Relaxed structures from a DFT study of these cases:
- W on Ga's site near the interface of amorphous Al2O3 on amorphous InGaZnO4
- W on Ga's site with added H near the interface of amorphous Al2O3 on amorphous InGaZnO4

They can include metastable forms and reference structures, such as a clean host or a free molecule. Learned potentials proposed many of the starting structures, and made any amorphous part.

A periodic cell (Al52Ga19HIn20O158WZn20, charge +2), relaxed in r2SCAN:
271
Lattice="11 0 0 0 11 0 0 0 25.6374" pbc="T T T"
O 7.573 9.471 0.231
Ga 8.307 3.736 0.307
O 0.278 9.915 0.269
In 2.588 3.935 0.501
Zn 6.952 0.243 0.674
Zn 3.561 0.506 0.68
O 5.712 7.183 0.67
In 9.408 9.076 1.048
Ga 5.711 5.296 1.056
O 8.994 5.302 1.104
In 3.589 7.497 1.079
O 5.863 3.219 1.175
In 10.958 6.139 1.158
O 1.401 7.709 1.152
O 3.86 5.36 1.366
O 9.085 2.637 1.606
Zn 10.98 2.898 1.635
O 3.329 9.816 1.647
O 3.113 2.175 1.653
O 0.434 0.979 1.766
Zn 1.455 9.621 1.858
O 0.942 4.463 2.178
O 5.811 0.252 2.359
Ga 5.752 2.085 2.545
O 8.782 10.602 2.454
O 9.617 7.54 2.551
O 6.414 5.547 2.857
Zn 8.468 5.792 2.946
Ga 10.352 0.31 3.068
O 4.304 7.683 3.09
Ga 2.812 1.99 3.432
Zn 8.799 2.872 3.482
O 0.365 9.726 3.5
In 4.252 9.866 3.53
O 1.006 6.707 3.723
O 7.119 2.072 3.812
O 4.568 2.68 3.881
Zn 4.948 4.683 3.865
Ga 1.315 4.869 3.957
Ga 10.697 7.984 3.987
In 7.354 10.884 4.092
Zn 2.842 7.106 4.196
O 2.914 0.379 4.28
O 9.39 4.509 4.255
In 6.061 7.303 4.25
O 1.636 3.006 4.372
O 10.079 1.464 4.484
O 6.011 9.358 4.489
O 3.202 5.187 4.566
O 7.939 6.865 5.022
Zn 1.553 10.16 5.027
O 2.9 8.796 5.101
Ga 5.731 2.402 5.421
O 6.218 4.2 5.458
O 8.72 10.036 5.481
Zn 0.059 2.969 5.592
O 10.658 8.147 5.803
O 6.533 0.858 5.903
O 0.832 4.9 5.892
In 8.345 4.961 5.971
O 5.083 6.819 6.098
In 2.747 4.017 6.325
In 9.727 0.55 6.44
O 4.154 2.399 6.592
In 8.654 8.214 6.601
Zn 0.312 6.532 6.729
O 0.771 10.74 6.718
In 3.805 8.215 6.889
Zn 2.705 0.902 6.952
O 9.648 2.687 6.991
O 1.462 2.51 7.127
Zn 5.67 5.267 7.066
O 4.101 10.345 7.202
O 9.44 6.259 7.359
O 1.719 7.65 7.638
In 6.319 10.762 7.597
O 7.348 4.536 7.833
O 7.034 8.776 7.831
Ga 0.739 9.243 7.837
O 4.041 4.612 8.013
O 8.386 0.431 8.082
Ga 4.39 2.591 8.509
In 8.028 2.581 8.481
O 6.068 1.841 8.627
In 0.188 3.032 8.72
O 10.078 9.012 8.654
O 3.25 1.124 8.991
Zn 8.621 5.546 9.005
O 4.172 8.227 8.982
Ga 3.792 10.169 9.072
O 1.905 9.759 9.284
O 10.883 1.137 9.521
O 9.405 3.806 9.625
Zn 2.203 7.711 9.693
In 6.286 8.173 9.687
O 5.55 10.387 9.712
Ga 4.321 5.204 9.791
In 9.323 10.862 9.878
Zn 1.593 0.538 10.01
O 1.635 3.873 9.97
O 5.907 6.082 9.957
O 8.32 7.041 10.213
O 4.445 3.383 10.273
Ga 9.956 7.901 10.257
O 0.469 6.913 10.404
Zn 6.127 1.152 10.521
O 8.058 1.464 10.55
O 3.118 6.247 10.733
Ga 2.849 2.979 11.139
O 9.735 9.421 11.316
O 2.228 1.337 11.628
In 1.07 5.23 11.552
Zn 7.098 5.904 11.555
O 3.277 9.025 11.619
In 9.111 2.83 11.668
O 6.54 9 11.732
Ga 3.939 7.236 12.081
Zn 4.849 10.178 12.124
O 5.257 1.033 12.216
O 10.908 3.479 12.292
O 8.033 4.501 12.351
O 2.771 4.171 12.509
O 5.624 6.783 12.672
O 10.284 0.733 12.769
Ga 1.045 1.313 13.018
Ga 10.353 9.821 13.027
O 0.583 8.439 13.326
Ga 2.37 9.121 13.313
H 4.764 9.112 13.447
O 0.469 5.594 13.53
O 8.128 7.619 13.502
W 6.565 8.381 13.516
Ga 5.971 1.889 13.642
O 2.919 7.242 13.567
O 7.834 2.121 13.682
O 5.804 3.709 13.866
Zn 3.98 4.351 13.903
O 1.626 10.769 13.891
Al 7.687 4.035 14.029
Al 0.023 3.979 14.084
O 0.971 2.492 14.35
O 6.704 10.025 14.319
Al 0.692 7.029 14.457
O 9.509 10.014 14.622
O 9.393 3.756 14.833
In 9.307 1.112 14.897
O 7.419 5.493 15.066
O 3.094 9.189 15.122
O 5.78 7.612 15.248
O 5.366 1.384 15.364
O 4.086 5.716 15.379
O 10.231 7.226 15.427
Al 3.509 7.468 15.388
O 3.116 3.429 15.727
Al 1.982 10.42 15.703
O 1.858 6.738 15.755
Al 6.278 10.921 15.809
Al 5.798 5.75 15.851
Al 8.703 6.468 15.918
O 0.657 4.253 16.019
Al 9.867 8.92 15.955
Al 1.371 2.503 16.103
Al 2.361 5.058 16.14
O 7.885 0.366 16.333
O 2.265 1.016 16.3
Al 4.625 2.728 16.411
O 8.272 8.184 16.41
O 0.472 9.648 16.375
O 10.54 1.9 16.501
Al 9.795 3.6 16.699
O 5.743 4.094 16.719
O 5.546 9.71 16.824
Al 6.596 8.213 16.959
O 8.954 5.194 17.159
O 8.08 2.86 17.265
O 3.888 7.64 17.292
O 6.603 6.378 17.404
Al 7.276 4.402 17.59
O 2.73 10.159 17.665
Al 7.915 1.222 17.872
O 4.292 1.937 17.923
O 2.496 5.194 17.886
Al 4.181 9.276 17.858
O 1.552 2.608 18.048
Al 0.96 9.583 18.107
Al 2.631 1.05 18.159
Al 2.706 6.862 18.389
O 10.333 3.54 18.511
O 1.374 7.958 18.604
O 10.213 9.121 18.648
O 6.476 0.55 18.651
Al 10.9 1.812 18.683
Al 1.152 4.307 18.725
O 6.776 8.504 18.735
O 0.897 0.231 18.828
O 9.339 0.864 18.829
O 0.133 5.762 18.952
Al 7.217 6.79 19.181
O 7.483 4.756 19.322
Al 9.461 5.066 19.254
Al 10.692 7.46 19.332
O 8.951 6.841 19.383
Al 5.113 1.52 19.487
O 4.552 9.334 19.636
Al 9.477 10.327 19.701
Al 6.382 9.965 19.812
O 3.346 0.888 19.888
O 3.468 6.726 19.973
O 1.905 4.237 20.389
O 5.959 6.389 20.374
O 0.478 1.937 20.456
O 6.001 2.802 20.461
O 7.985 10.205 20.538
Al 0.984 0.213 20.74
Al 6.166 4.623 20.797
Al 4.851 7.76 20.762
O 5.564 0.351 20.889
O 2.068 9.769 20.867
O 9.785 4.698 20.971
Al 3.763 10.472 20.961
Al 2.968 5.476 21.106
O 0.108 7.486 21.059
O 10.447 10.407 21.121
Al 1.321 2.992 21.522
O 6.206 8.783 21.47
O 4.401 4.574 21.661
Al 6.608 1.653 21.829
Al 0.07 5.78 21.847
Al 1.669 8.182 21.801
O 3.619 8.249 22.023
O 1.839 6.287 22.191
Al 7.599 9.615 22.158
O 8.275 2.334 22.262
O 7.2 4.849 22.311
Al 8.88 4.182 22.41
O 2.719 2.454 22.529
O 1.01 0.501 22.553
O 0.458 3.979 22.664
O 3.876 10.928 22.774
Al 4.164 3.371 22.936
Al 10.619 10.257 22.898
O 6.996 0.102 23.027
O 9.072 9.079 23.009
O 5.623 2.39 23.142
O 9.798 5.926 23.125
Al 2.485 0.852 23.329
O 0.786 8.884 23.303
O 5.035 6.441 23.632
Al 4.152 7.91 23.648
Al 6.591 5.759 23.711
Al 9.29 7.46 23.771
Al 5.358 10.826 23.753
Al 8.71 1.708 23.88
O 10.011 0.53 24.216
O 9.327 3.527 24.223
O 7.59 7.163 24.203
O 5.365 9.123 24.265
Al 0.11 3.939 24.351
O 4.081 3.482 24.705
O 2.84 8.052 24.79
O 2.155 0.519 24.987
Al 5.725 2.633 25.026
Al 1.056 8.402 25.029
O 6.712 4.609 25.104
O 5.205 0.803 25.247
O 7.509 1.944 25.19
O 1.018 5.151 25.228
O 10.28 7.662 25.242
Al 6.562 8.214 25.205
O 0.609 2.58 25.364
Al 0.454 0.746 25.521

A periodic cell (Al52Ga19HIn20O158WZn20, charge +2), relaxed in r2SCAN:
271
Lattice="11 0 0 0 11 0 0 0 25.6374" pbc="T T T"
O 7.562 9.484 0.215
O 0.275 9.922 0.239
Ga 8.307 3.753 0.301
In 2.573 3.936 0.518
Zn 6.989 0.267 0.714
Zn 3.571 0.532 0.702
O 5.683 7.192 0.662
In 9.401 9.093 1.022
Ga 5.691 5.301 1.058
O 8.969 5.327 1.087
In 3.566 7.499 1.107
O 5.838 3.241 1.164
In 10.946 6.14 1.167
O 1.389 7.726 1.159
O 3.838 5.37 1.357
O 9.092 2.658 1.596
Zn 10.989 2.902 1.642
O 0.418 0.977 1.75
O 3.102 2.178 1.697
O 3.294 9.886 1.721
Zn 1.425 9.647 1.847
O 0.931 4.475 2.186
O 5.804 0.3 2.373
O 8.737 10.653 2.383
O 9.607 7.556 2.511
Ga 5.728 2.134 2.55
O 6.372 5.579 2.848
Zn 8.413 5.835 2.923
Ga 10.306 0.33 3.043
O 4.249 7.714 3.112
Ga 2.821 2.019 3.483
Zn 8.824 2.921 3.477
O 0.32 9.741 3.475
In 4.175 9.886 3.609
O 0.995 6.704 3.73
O 7.113 2.163 3.794
O 4.568 2.707 3.904
Zn 4.926 4.728 3.902
Ga 1.272 4.868 3.994
Ga 10.678 7.976 3.954
In 7.313 10.935 4.052
O 9.382 4.582 4.222
Zn 2.826 7.1 4.268
In 5.998 7.348 4.275
O 10.05 1.492 4.45
O 1.584 3.009 4.355
O 2.874 0.448 4.47
O 5.961 9.421 4.512
O 3.158 5.176 4.575
O 7.903 6.903 4.944
O 2.843 8.825 5.132
Zn 1.427 10.113 5.059
Ga 5.814 2.498 5.43
O 8.718 10.036 5.35
O 6.177 4.324 5.474
Zn 0.151 2.891 5.659
O 10.639 8.133 5.762
O 6.691 0.971 5.916
In 8.308 5.011 5.921
O 0.835 4.892 5.967
O 4.965 6.854 6.075
In 9.658 0.542 6.378
In 2.792 4.072 6.402
In 8.634 8.236 6.496
Zn 2.911 0.92 6.604
O 4.246 2.41 6.571
O 0.637 10.736 6.702
Zn 0.274 6.549 6.766
O 9.77 2.624 7.036
In 3.744 8.25 6.951
O 1.593 2.442 7.153
Zn 5.676 5.4 7.216
O 4.138 10.406 7.185
O 9.366 6.331 7.355
In 6.375 10.827 7.568
O 7.449 4.408 7.738
O 1.663 7.709 7.676
O 7.034 8.823 7.675
Ga 0.718 9.318 7.886
O 8.461 0.421 8.107
O 4.03 4.539 8.051
In 8.084 2.554 8.491
Ga 4.457 2.658 8.512
O 6.114 1.85 8.632
In 0.214 3.035 8.69
O 10.08 9.06 8.746
Zn 8.504 5.564 8.97
O 4.135 8.354 9.042
O 5.94 6.166 9.084
Ga 3.873 10.265 9.067
O 3.447 1.163 9.2
O 1.928 9.904 9.225
In 6.284 8.186 9.511
O 9.43 3.853 9.634
O 5.729 10.364 9.644
O 10.906 1.27 9.79
Zn 2.076 7.81 9.769
Zn 1.676 0.707 9.873
Ga 4.56 5.281 9.922
In 9.395 10.883 9.927
O 1.639 3.796 10.003
O 4.56 3.446 10.296
O 8.232 7.096 10.252
Ga 9.915 7.922 10.299
O 0.363 6.855 10.375
Zn 6.157 1.093 10.521
O 8.082 1.457 10.568
O 3.061 6.241 10.56
Ga 2.969 3.084 11.137
O 9.767 9.426 11.399
In 1.125 5.239 11.489
O 2.794 8.743 11.545
In 9.153 2.858 11.622
O 2.32 1.396 11.709
O 5.343 5.887 11.728
Zn 7.319 6.081 11.746
Ga 4.088 7.402 11.66
O 5.695 8.572 11.742
O 5.267 1.473 12.17
O 0.016 3.324 12.316
O 8.227 4.566 12.404
Zn 3.783 0.379 12.464
O 2.811 4.246 12.548
O 10.155 0.788 12.77
Ga 0.846 1.538 12.866
Ga 10.505 9.885 13.07
Ga 2.342 9.208 13.248
Zn 4.454 4.872 13.29
O 7.578 7.562 13.27
H 3.991 10.159 13.332
O 0.339 5.575 13.422
O 0.632 8.346 13.367
O 4.279 7.584 13.552
W 6.09 8.41 13.578
Ga 6.032 2.077 13.682
O 7.875 2.18 13.722
O 1.336 10.757 13.796
O 5.956 3.884 13.978
Al 0.084 3.971 14.124
Al 7.823 4.101 14.062
O 6.407 10.066 14.213
O 1.016 2.47 14.373
Al 0.554 6.953 14.434
O 9.467 9.963 14.572
In 9.31 1.091 14.885
O 9.451 3.771 14.875
O 7.493 5.562 15.103
O 2.934 9.113 15.06
O 5.368 1.443 15.335
O 4.197 5.68 15.333
O 2.02 6.646 15.323
Al 3.66 7.468 15.378
O 5.791 7.651 15.376
O 10.196 7.188 15.499
Al 1.85 10.398 15.631
O 3.114 3.368 15.816
Al 6.212 10.953 15.792
Al 5.862 5.649 15.899
Al 9.832 8.924 15.934
O 0.702 4.275 15.978
Al 2.484 5.02 16
Al 1.446 2.497 16.1
Al 8.674 6.472 16.1
O 7.847 0.321 16.286
O 2.252 0.945 16.265
Al 4.623 2.734 16.426
O 8.271 8.223 16.448
O 0.406 9.648 16.391
O 10.557 1.874 16.491
Al 9.828 3.562 16.706
O 5.778 4.061 16.811
O 5.524 9.729 16.833
Al 6.607 8.238 17.011
O 8.963 5.132 17.235
O 8.109 2.796 17.273
O 3.869 7.647 17.266
O 6.67 6.381 17.418
Al 7.311 4.303 17.675
O 2.712 10.124 17.677
O 2.48 5.242 17.77
Al 7.927 1.153 17.854
O 4.313 1.863 17.905
Al 4.169 9.276 17.881
O 1.577 2.578 18.033
Al 2.638 1.002 18.143
Al 0.953 9.572 18.116
Al 2.718 6.852 18.385
O 10.37 3.514 18.506
O 1.367 7.927 18.55
O 6.495 0.516 18.662
Al 10.921 1.788 18.68
Al 1.189 4.304 18.663
O 10.226 9.103 18.69
O 0.904 0.217 18.834
O 9.355 0.824 18.811
O 6.782 8.495 18.768
O 0.153 5.742 18.948
Al 7.23 6.769 19.206
Al 9.493 5.039 19.261
Al 10.706 7.439 19.332
O 7.496 4.723 19.375
O 8.965 6.816 19.37
Al 5.114 1.488 19.488
O 4.556 9.314 19.647
Al 9.484 10.312 19.726
Al 6.388 9.955 19.844
O 3.348 0.861 19.885
O 3.479 6.716 19.96
O 1.94 4.229 20.34
O 5.96 6.373 20.378
O 0.489 1.927 20.458
O 5.989 2.783 20.458
O 7.991 10.201 20.562
Al 0.993 0.206 20.751
Al 6.16 4.603 20.816
Al 4.861 7.749 20.78
O 5.564 0.334 20.895
O 2.065 9.75 20.858
O 9.801 4.681 20.978
Al 3.76 10.453 20.976
Al 2.975 5.467 21.096
O 0.119 7.471 21.053
O 10.453 10.41 21.139
Al 1.34 3.003 21.495
O 6.218 8.77 21.479
O 4.403 4.567 21.662
Al 6.603 1.643 21.837
Al 1.67 8.175 21.806
Al 0.08 5.773 21.856
O 3.622 8.252 22.024
O 1.854 6.282 22.18
Al 7.6 9.613 22.183
O 8.267 2.334 22.261
O 7.198 4.849 22.316
Al 8.873 4.182 22.41
O 2.725 2.447 22.508
O 1.027 0.482 22.563
O 0.502 3.996 22.655
O 3.88 10.926 22.782
Al 4.157 3.369 22.943
Al 10.627 10.254 22.913
O 6.99 0.102 23.035
O 9.077 9.078 23.022
O 5.619 2.393 23.144
O 9.796 5.926 23.118
Al 2.495 0.859 23.338
O 0.789 8.869 23.3
O 5.029 6.442 23.606
Al 6.585 5.764 23.713
Al 4.147 7.912 23.658
Al 9.286 7.455 23.778
Al 5.357 10.83 23.775
Al 8.713 1.72 23.882
O 10.015 0.543 24.211
O 9.34 3.532 24.205
O 7.583 7.168 24.204
Al 0.124 3.949 24.341
O 5.36 9.123 24.262
O 4.061 3.472 24.708
O 2.842 8.063 24.805
O 2.169 0.534 24.998
Al 5.721 2.64 25.029
Al 1.053 8.398 25.031
O 6.703 4.614 25.096
O 7.512 1.962 25.19
O 1.011 5.166 25.229
O 10.281 7.661 25.238
Al 6.553 8.22 25.211
O 5.21 0.811 25.262
O 0.624 2.593 25.358
Al 0.46 0.758 25.514

A periodic cell (Al52Ga19HIn20O158WZn20, charge +2), relaxed in r2SCAN:
271
Lattice="11 0 0 0 11 0 0 0 25.6374" pbc="T T T"
O 7.575 9.492 0.223
O 0.283 9.928 0.246
Ga 8.311 3.765 0.311
In 2.583 3.958 0.508
Zn 6.986 0.273 0.714
Zn 3.568 0.545 0.699
O 5.703 7.188 0.655
In 9.412 9.102 1.042
Ga 5.7 5.305 1.072
O 8.977 5.342 1.09
In 3.584 7.518 1.09
O 5.861 3.25 1.17
In 10.955 6.156 1.178
O 1.401 7.731 1.157
O 3.848 5.387 1.353
O 9.1 2.673 1.604
Zn 0 2.914 1.643
O 3.323 9.847 1.648
O 0.424 0.988 1.749
O 3.107 2.206 1.666
Zn 1.448 9.652 1.854
O 0.938 4.492 2.186
O 5.809 0.305 2.37
O 8.752 10.652 2.415
O 9.613 7.574 2.54
Ga 5.749 2.141 2.559
O 6.391 5.581 2.864
Zn 8.437 5.841 2.931
Ga 10.326 0.34 3.052
O 4.279 7.715 3.099
Ga 2.827 2.041 3.455
Zn 8.823 2.918 3.486
O 0.345 9.757 3.488
In 4.229 9.903 3.538
O 0.982 6.725 3.736
O 7.122 2.147 3.81
O 4.573 2.731 3.889
Zn 4.939 4.742 3.932
Ga 1.295 4.885 3.986
Ga 10.682 8.015 3.989
In 7.332 10.943 4.088
O 9.359 4.581 4.241
Zn 2.816 7.136 4.217
O 2.909 0.422 4.295
In 6.024 7.349 4.272
O 1.601 3.023 4.353
O 10.063 1.496 4.462
O 5.986 9.415 4.5
O 3.168 5.217 4.585
O 7.92 6.932 4.987
Zn 1.529 10.212 5.017
O 2.878 8.844 5.1
Ga 5.752 2.479 5.448
O 8.72 10.052 5.418
O 6.156 4.299 5.509
Zn 0.117 2.943 5.643
O 10.639 8.173 5.805
O 6.625 0.955 5.925
O 0.825 4.905 5.926
In 8.27 5.021 5.93
O 5.049 6.84 6.104
In 9.705 0.551 6.408
In 2.784 4.09 6.396
O 4.175 2.402 6.566
In 8.627 8.258 6.572
Zn 0.244 6.534 6.725
O 0.734 10.765 6.702
Zn 2.771 0.948 6.921
In 3.804 8.263 6.879
O 9.748 2.616 7.037
O 1.52 2.522 7.142
O 4.149 10.395 7.202
Zn 5.661 5.375 7.285
O 9.359 6.327 7.362
O 1.692 7.669 7.588
In 6.317 10.853 7.61
O 7.442 4.411 7.763
O 7.019 8.875 7.784
Ga 0.712 9.265 7.805
O 8.418 0.416 8.102
O 4.006 4.525 8.102
In 8.084 2.551 8.476
Ga 4.396 2.662 8.51
O 6.072 1.853 8.619
In 0.229 3.023 8.734
O 10.07 9.028 8.674
O 3.278 1.159 9.009
Zn 8.533 5.539 8.992
O 4.148 8.313 8.978
Ga 3.795 10.217 9.068
O 5.939 6.091 9.187
O 1.892 9.789 9.225
In 6.26 8.118 9.547
O 9.441 3.833 9.637
Zn 2.152 7.662 9.567
O 10.896 1.198 9.692
O 5.528 10.421 9.856
In 9.357 10.871 9.906
Zn 1.629 0.544 10.018
O 1.665 3.823 10.008
Ga 4.575 5.223 10.056
O 8.281 7.067 10.241
Ga 9.957 7.91 10.263
O 4.552 3.352 10.352
O 0.437 6.878 10.373
Zn 6.112 1.296 10.528
O 8.062 1.478 10.554
O 3.105 6.306 10.606
Ga 2.916 2.974 11.167
O 9.81 9.428 11.353
In 1.179 5.248 11.523
In 9.176 2.842 11.621
O 3.164 9.156 11.585
O 2.293 1.32 11.664
O 5.812 8.466 11.744
Zn 7.357 6.12 11.811
Ga 4.106 7.38 11.799
O 5.342 5.869 11.861
Zn 4.62 10.383 11.919
O 5.271 1.13 12.24
O 0.021 3.325 12.311
O 8.146 4.495 12.395
O 2.8 4.185 12.536
O 10.183 0.786 12.759
Ga 0.927 1.464 12.877
Ga 10.545 9.879 13.039
O 7.784 7.642 13.153
O 0.611 8.286 13.319
Ga 2.348 9.016 13.258
Zn 4.383 4.842 13.356
O 3.317 7.294 13.433
O 0.386 5.536 13.459
H 4.772 9.524 13.472
W 6.38 8.625 13.613
Ga 5.966 1.934 13.695
O 1.362 10.679 13.746
O 7.823 2.115 13.771
O 5.868 3.75 13.989
Al 7.743 4.013 14.047
Al 0.058 3.924 14.097
O 6.811 10.226 14.27
O 0.97 2.418 14.387
Al 0.567 6.922 14.453
O 9.532 9.954 14.559
In 9.325 1.068 14.878
O 9.416 3.759 14.859
O 7.398 5.54 15.041
O 5.645 7.715 14.986
O 2.998 9.182 15.061
O 4.167 5.69 15.337
Al 3.535 7.451 15.291
O 5.391 1.379 15.417
O 1.908 6.656 15.542
O 10.164 7.166 15.462
Al 1.84 10.411 15.55
O 3.096 3.359 15.826
Al 5.813 5.578 15.914
Al 9.85 8.905 15.917
Al 6.316 10.959 15.888
O 0.667 4.232 16.005
Al 2.438 5.002 16.049
Al 8.632 6.435 16
Al 1.424 2.468 16.111
O 2.235 0.921 16.276
O 8.229 8.207 16.334
O 7.957 0.255 16.382
Al 4.601 2.696 16.431
O 0.44 9.615 16.368
O 10.548 1.856 16.512
Al 9.838 3.557 16.686
O 5.768 4.032 16.839
O 5.58 9.648 16.8
Al 6.685 8.27 17.114
O 8.894 5.117 17.18
O 3.873 7.637 17.22
O 8.113 2.748 17.282
O 6.569 6.471 17.343
Al 7.316 4.223 17.68
O 2.743 10.129 17.733
O 2.507 5.202 17.812
Al 4.18 9.25 17.847
Al 7.961 1.129 17.911
O 4.293 1.859 17.927
O 1.567 2.565 18.046
Al 0.978 9.567 18.096
Al 2.631 0.98 18.16
Al 2.729 6.847 18.355
O 10.348 3.513 18.502
O 1.375 7.92 18.545
O 6.481 0.493 18.643
Al 10.919 1.784 18.687
Al 1.193 4.288 18.676
O 10.222 9.095 18.659
O 0.899 0.207 18.831
O 6.881 8.5 18.828
O 9.367 0.829 18.88
O 0.154 5.731 18.917
Al 7.239 6.736 19.214
O 7.47 4.747 19.343
Al 9.506 5.034 19.253
O 8.975 6.797 19.335
Al 10.72 7.432 19.307
Al 5.103 1.479 19.499
O 4.594 9.296 19.624
Al 9.498 10.287 19.74
O 3.341 0.853 19.913
O 3.483 6.72 19.946
Al 6.4 9.953 19.876
O 6.004 2.779 20.449
O 1.924 4.229 20.354
O 5.96 6.373 20.378
O 0.494 1.922 20.461
O 8.004 10.224 20.588
Al 1.006 0.198 20.745
Al 6.142 4.6 20.825
Al 4.865 7.748 20.776
O 5.572 0.333 20.896
O 2.07 9.736 20.851
O 9.792 4.686 20.972
O 0.118 7.46 21.034
Al 3.762 10.428 20.98
Al 2.973 5.472 21.082
O 10.479 10.378 21.139
Al 1.336 2.997 21.507
O 6.225 8.774 21.488
O 4.398 4.562 21.647
Al 6.612 1.642 21.844
Al 1.666 8.173 21.798
Al 0.081 5.773 21.854
O 3.634 8.267 22.013
O 1.858 6.287 22.174
Al 7.606 9.618 22.201
O 8.274 2.337 22.266
O 7.198 4.853 22.31
Al 8.875 4.186 22.413
O 2.724 2.456 22.521
O 1.037 0.48 22.556
O 0.489 3.998 22.655
O 3.885 10.925 22.783
Al 4.161 3.376 22.945
Al 10.637 10.255 22.916
O 6.987 0.107 23.043
O 9.084 9.084 23.032
O 5.626 2.404 23.139
O 9.798 5.934 23.114
Al 2.501 0.86 23.335
O 0.79 8.863 23.298
O 5.035 6.443 23.581
Al 4.156 7.915 23.649
Al 6.591 5.769 23.713
Al 9.294 7.46 23.786
Al 5.357 10.832 23.783
Al 8.724 1.73 23.89
O 10.024 0.548 24.208
O 9.339 3.543 24.209
O 7.588 7.175 24.2
Al 0.122 3.957 24.346
O 5.367 9.123 24.268
O 4.078 3.493 24.706
O 2.844 8.052 24.786
O 2.169 0.541 24.993
Al 5.731 2.653 25.03
Al 1.06 8.401 25.033
O 6.711 4.619 25.095
O 7.52 1.965 25.194
O 1.012 5.176 25.228
O 10.284 7.668 25.248
Al 6.568 8.227 25.215
O 5.212 0.824 25.259
O 0.619 2.599 25.357
Al 0.464 0.764 25.517
